Relaxed point defects in AgGaSnTe4 (I-4)

Each is one defect in a periodic cell, named by the atoms that it adds and removes. Nearby atoms may have rearranged, and its site needn't be the most stable one. Unless it was free, the lattice is the bulk crystal's, which may come from another functional.

One Te vacancy (Ag9Ga9Sn9Te35), relaxed in r2SCAN+rVV10:
62
Lattice="0 0 -11.88 9.3337 -9.3337 -5.94 -18.6674 0 11.88" pbc="T T T"
Te 7.771 -7.968 -13.464
Sn 3.12 -9.299 -11.865
Ag 6.23 -6.28 -11.922
Sn 3.088 -3.159 -11.829
Te -1.62 -7.675 -10.17
Te 4.577 -7.676 -10.162
Te -1.648 -1.426 -10.182
Te 1.558 -4.698 -10.127
Ga 0.025 -9.318 -8.903
Ga -0.007 -2.988 -8.803
Te -4.55 -7.551 -7.661
Te 1.629 -7.674 -7.605
Te -1.647 -4.699 -7.608
Te 4.587 -4.715 -7.623
Te -4.61 -1.473 -7.612
Ag -3.162 -9.316 -5.99
Ag 3.008 -3.109 -5.996
Ag -9.314 -9.299 -5.912
Ag 3.143 -9.32 -5.948
Sn -6.287 -6.169 -5.903
Sn -0.035 -6.203 -5.931
Ag -3.031 -3.002 -5.883
Te -1.533 -7.852 -4.265
Te 4.772 -7.848 -4.255
Te -10.964 -4.584 -4.26
Te -4.732 -4.54 -4.27
Te -7.71 -1.622 -4.274
Te -1.353 -1.431 -4.344
Te -7.684 -7.849 -4.199
Te 1.463 -4.592 -4.237
Ga -3.158 -6.215 -2.969
Ga 3.112 -6.23 -2.989
Ga -3.073 -0.017 -3.019
Ga -9.452 -6.293 -2.931
Te -4.775 -7.897 -1.666
Te 1.476 -7.834 -1.675
Te -13.944 -4.595 -1.671
Te -7.804 -4.594 -1.716
Te -1.503 -4.589 -1.704
Te -10.96 -1.61 -1.702
Te -4.734 -1.619 -1.711
Te 1.523 -1.579 -1.694
Ag -6.021 -5.952 -0.211
Sn -3.058 -9.314 0.01
Ag -0.004 -6.179 0.001
Sn -9.358 -3.087 0.017
Sn -3.094 -3.068 -0.009
Sn -8.922 -8.82 0.331
Te -10.841 -4.74 1.67
Te -4.594 -4.689 1.713
Te -14.084 -1.468 1.665
Te -7.863 -1.442 1.676
Ga -12.45 -3.095 2.963
Ga -6.265 -3.078 2.992
Te -10.808 -7.701 4.243
Te -7.897 -4.792 4.178
Te -10.797 -1.47 4.239
Te -17.108 -1.356 4.355
Sn -12.431 -6.204 5.924
Ag -9.317 -3.144 5.91
Te -13.853 -1.739 7.562
Ga -15.052 -0.329 9.352
